Relaxed structures: P-6m2 WC(10-10) on P21/c SrBiO3(010)

6 cells of WC(10-10) on 1 of SrBiO3(010), with [1-210] along [100]; the film is strained by +2.2% and −0.2% in the plane and −0.5% along its normal. The learned potential PET-MAD placed the film on the substrate, for up to three pairs of terminations. DFT then relaxed up to 6 Å on each side of the interface, with the rest of the substrate held and the rest of the film rigid, and the same atoms of each slab alone.

The interface (16 Bi, 30 C, 48 O, 16 Sr and 30 W atoms), relaxed in r2SCAN+rVV10:
140
Lattice="5.9366 0 0 0 8.4787 0 0 0 50.4" pbc="T T F"
O 2.017 0.178 7.446
O 2.196 4.132 7.372
O 5.594 2.022 8.031
Sr 3.011 6.359 8.043
Bi 0.302 4.194 8.12
Bi 0.252 0.072 8.427
Sr 3.162 2.161 8.418
O 0.532 6.455 8.486
O 4.297 8.163 9.274
O 4.075 4.813 9.663
O 1.095 3.921 10.137
O 0.988 0.391 10.308
O 3.486 2.247 11.01
Sr 5.824 6.309 10.986
Bi 2.954 0.021 11.333
Bi 2.941 4.277 11.288
Sr 0.01 2.209 11.63
O 2.315 6.28 11.594
O 4.687 4.677 12.475
O 4.83 7.989 12.609
O 1.862 3.75 13.06
O 1.718 0.437 13.194
O 5.32 2.019 14.11
Sr 3.046 6.366 14.055
Bi 0 0 14.365
Bi 0 4.239 14.365
O 0.617 6.46 14.62
Sr 2.891 2.113 14.675
O 4.218 8.042 15.535
O 4.075 4.729 15.67
O 1.107 0.489 16.121
O 1.25 3.802 16.255
Sr 5.859 6.352 17.115
O 3.585 2.22 17.17
Bi 2.968 0 17.425
Bi 2.968 4.239 17.425
Sr 0.078 2.127 17.735
O 2.352 6.259 17.681
O 4.687 4.677 18.596
O 4.83 7.989 18.73
O 1.862 3.75 19.181
O 1.718 0.437 19.315
O 5.32 2.019 20.23
Sr 3.046 6.366 20.175
Bi 0 0 20.486
Bi 0 4.239 20.486
O 0.617 6.46 20.741
Sr 2.891 2.113 20.796
O 4.218 8.042 21.656
O 4.075 4.729 21.79
O 1.107 0.489 22.241
O 1.25 3.802 22.375
Sr 5.859 6.352 23.236
O 3.585 2.22 23.291
Bi 2.968 0 23.546
Bi 2.968 4.239 23.546
O 2.352 6.259 23.801
Sr 0.078 2.127 23.856
O 4.687 4.677 24.716
O 4.83 7.989 24.851
O 1.862 3.75 25.302
O 1.718 0.437 25.436
O 5.333 2 26.373
Sr 3.009 6.33 26.428
Bi 5.925 4.21 26.556
Bi 0.001 8.475 26.566
O 0.517 6.449 26.712
Sr 2.89 2.123 26.901
O 4.168 4.599 27.923
O 4.259 8.053 27.884
O 1.162 0.456 28.366
O 1.191 3.772 28.483
Sr 5.883 6.327 29.142
O 2.373 6.363 29.12
O 3.544 2.087 29.255
Bi 2.906 4.277 29.637
Bi 2.904 8.413 29.616
Sr 5.847 2.113 29.749
O 5.392 4.781 31.008
O 5.321 7.952 30.968
C 5.288 4.962 32.326
C 5.279 7.811 32.302
C 2.294 2.149 32.522
C 5.274 2.146 32.53
C 2.315 7.802 32.537
C 2.313 4.98 32.552
W 0.835 0.761 33.182
W 3.786 0.763 33.18
W 0.834 3.54 33.186
W 3.785 3.537 33.184
W 0.861 6.389 33.167
W 3.754 6.389 33.165
C 0.821 4.975 34.838
C 3.799 4.973 34.835
C 0.819 7.805 34.834
C 3.8 7.808 34.834
C 0.828 2.151 34.859
C 3.791 2.15 34.858
W 2.308 0.735 35.675
W 5.276 0.738 35.679
W 2.309 3.566 35.677
W 5.276 3.564 35.68
W 2.309 6.391 35.663
W 5.277 6.39 35.662
C 2.31 2.15 37.344
C 5.278 2.15 37.344
C 2.31 4.976 37.344
C 5.278 4.976 37.344
C 2.31 7.803 37.344
C 5.278 7.803 37.344
W 0.822 0.739 38.173
W 3.791 0.739 38.173
W 0.822 3.565 38.173
W 3.791 3.565 38.173
W 0.822 6.391 38.173
W 3.791 6.391 38.173
C 0.821 2.151 39.843
C 3.789 2.151 39.843
C 0.821 4.977 39.843
C 3.789 4.977 39.843
C 0.821 7.803 39.843
C 3.789 7.803 39.843
W 2.305 0.74 40.689
W 5.273 0.74 40.689
W 2.305 3.566 40.689
W 5.273 3.566 40.689
W 2.304 6.392 40.689
W 5.273 6.392 40.689
C 2.299 2.151 42.396
C 5.267 2.151 42.396
C 2.299 4.977 42.396
C 5.267 4.977 42.396
C 2.299 7.803 42.396
C 5.267 7.803 42.396
W 0.814 0.738 43.099
W 3.783 0.738 43.099
W 0.814 3.564 43.099
W 3.783 3.564 43.099
W 0.814 6.39 43.099
W 3.783 6.39 43.099

The strained slab of P-6m2 WC(10-10) alone (30 C and 30 W atoms), relaxed in r2SCAN+rVV10:
60
Lattice="5.9366 0 0 0 8.4787 0 0 0 24" pbc="T T F"
C 2.274 2.158 6.719
C 5.242 2.158 6.718
C 2.274 4.984 6.719
C 5.242 4.984 6.719
C 2.274 7.81 6.719
C 5.242 7.81 6.719
W 0.789 0.745 7.311
W 3.758 0.745 7.311
W 0.789 3.571 7.311
W 3.758 3.571 7.311
W 0.789 6.397 7.311
W 3.758 6.397 7.311
C 0.79 2.158 9.025
C 3.758 2.158 9.025
C 0.79 4.984 9.025
C 3.758 4.984 9.025
C 0.79 7.81 9.025
C 3.758 7.81 9.025
W 2.274 0.745 9.839
W 5.242 0.745 9.839
W 2.274 3.571 9.839
W 5.242 3.571 9.839
W 2.274 6.397 9.839
W 5.242 6.397 9.839
C 2.275 2.157 11.513
C 5.244 2.157 11.513
C 2.275 4.984 11.513
C 5.244 4.984 11.513
C 2.275 7.81 11.513
C 5.244 7.81 11.513
W 0.788 0.746 12.342
W 3.756 0.746 12.342
W 0.788 3.572 12.342
W 3.756 3.572 12.342
W 0.788 6.398 12.342
W 3.756 6.398 12.342
C 0.787 2.158 14.012
C 3.755 2.158 14.012
C 0.787 4.984 14.012
C 3.755 4.984 14.012
C 0.786 7.81 14.012
C 3.755 7.81 14.012
W 2.27 0.747 14.858
W 5.238 0.747 14.858
W 2.27 3.573 14.858
W 5.238 3.573 14.858
W 2.27 6.399 14.858
W 5.238 6.399 14.858
C 2.264 2.158 16.565
C 5.232 2.158 16.565
C 2.264 4.984 16.565
C 5.232 4.984 16.565
C 2.264 7.81 16.565
C 5.232 7.81 16.565
W 0.78 0.745 17.268
W 3.748 0.745 17.268
W 0.78 3.571 17.268
W 3.748 3.571 17.268
W 0.78 6.398 17.268
W 3.748 6.398 17.268

The interface (16 Bi, 30 C, 48 O, 16 Sr and 30 W atoms), relaxed in r2SCAN+rVV10:
140
Lattice="5.9366 0 0 0 8.4787 0 0 0 50.4" pbc="T T F"
O 4.599 4.269 7.223
O 1.898 3.98 7.512
Sr 3.134 6.045 8.011
Bi 0.159 0.109 8.457
Bi 0.197 4.249 8.503
Sr 3.337 2.408 8.559
O 0.584 6.333 8.702
O 4.066 8.331 8.76
O 5.718 2.246 9.031
O 4.115 4.814 9.868
O 0.832 0.131 10.463
O 1.094 4.112 10.489
O 3.363 2.263 11.164
Sr 5.891 6.328 11.222
Bi 2.847 0.009 11.489
Bi 2.949 4.298 11.52
Sr 5.91 2.176 11.665
O 2.368 6.308 11.847
O 4.687 4.677 12.658
O 4.83 7.989 12.792
O 1.862 3.75 13.243
O 1.718 0.437 13.377
Sr 3.046 6.366 14.238
O 5.32 2.019 14.292
Bi 0 0 14.548
Bi 0 4.239 14.548
O 0.617 6.46 14.803
Sr 2.891 2.113 14.858
O 4.218 8.042 15.718
O 4.075 4.729 15.852
O 1.107 0.489 16.303
O 1.25 3.802 16.438
Sr 5.859 6.352 17.298
O 3.585 2.22 17.353
Bi 2.968 0 17.608
Bi 2.968 4.239 17.608
Sr 0.078 2.127 17.918
O 2.352 6.259 17.863
O 4.687 4.677 18.779
O 4.83 7.989 18.913
O 1.862 3.75 19.364
O 1.718 0.437 19.498
O 5.32 2.019 20.413
Sr 3.046 6.366 20.358
Bi 0 0 20.668
Bi 0 4.239 20.668
O 0.617 6.46 20.924
Sr 2.891 2.113 20.978
O 4.218 8.042 21.839
O 4.075 4.729 21.973
O 1.107 0.489 22.424
O 1.25 3.802 22.558
Sr 5.859 6.352 23.419
O 3.585 2.22 23.473
Bi 2.968 0 23.729
Bi 2.968 4.239 23.729
Sr 0.078 2.127 24.039
O 2.352 6.259 23.984
O 4.687 4.677 24.899
O 4.83 7.989 25.033
O 1.862 3.75 25.484
O 1.718 0.437 25.618
O 5.359 2.003 26.561
Sr 2.993 6.392 26.643
Bi 5.899 4.256 26.764
Bi 0.001 8.472 26.757
Sr 2.925 2.118 26.984
O 0.517 6.455 26.974
O 4.115 4.672 28.032
O 4.309 8.068 28.101
O 1.2 0.481 28.48
O 1.052 3.982 28.894
O 3.523 2.172 29.277
O 2.38 6.433 29.397
Sr 5.888 6.343 29.459
Bi 2.895 0.021 29.816
Sr 5.815 2.048 29.822
Bi 2.924 4.282 29.818
O 5.232 8.221 31.132
O 1.769 2.341 31.377
C 5.181 8.204 32.481
C 2.146 2.533 32.637
C 5.132 2.535 32.703
C 2.16 5.346 32.74
C 5.142 5.418 32.691
C 2.211 8.211 32.698
W 0.722 6.774 33.344
W 0.71 1.142 33.368
W 3.679 1.142 33.368
W 0.681 3.988 33.382
W 3.689 3.976 33.354
W 3.656 6.772 33.353
C 0.69 2.555 35.044
C 3.655 2.558 35.031
C 0.689 5.379 35.046
C 3.659 5.384 35.042
C 0.687 8.209 35.017
C 3.669 8.2 35.029
W 2.173 1.141 35.862
W 5.141 1.14 35.861
W 2.172 3.967 35.865
W 5.139 3.968 35.871
W 2.175 6.794 35.866
W 5.141 6.795 35.86
C 2.176 2.554 37.537
C 5.144 2.554 37.537
C 2.176 5.38 37.537
C 5.144 5.38 37.537
C 2.176 8.207 37.537
C 5.144 8.207 37.537
W 0.689 1.143 38.365
W 3.657 1.143 38.365
W 0.688 3.969 38.365
W 3.657 3.969 38.365
W 0.688 6.795 38.365
W 3.657 6.795 38.365
C 0.687 2.555 40.036
C 3.655 2.555 40.036
C 0.687 5.381 40.036
C 3.655 5.381 40.036
C 0.687 8.207 40.036
C 3.655 8.207 40.036
W 2.171 1.144 40.882
W 5.139 1.144 40.882
W 2.171 3.97 40.882
W 5.139 3.97 40.882
W 2.171 6.796 40.882
W 5.139 6.796 40.882
C 2.165 2.555 42.588
C 5.133 2.555 42.588
C 2.165 5.381 42.588
C 5.133 5.381 42.588
C 2.165 8.207 42.588
C 5.133 8.207 42.588
W 0.68 1.142 43.291
W 3.648 1.142 43.291
W 0.68 3.968 43.291
W 3.649 3.968 43.291
W 0.68 6.794 43.291
W 3.649 6.794 43.291
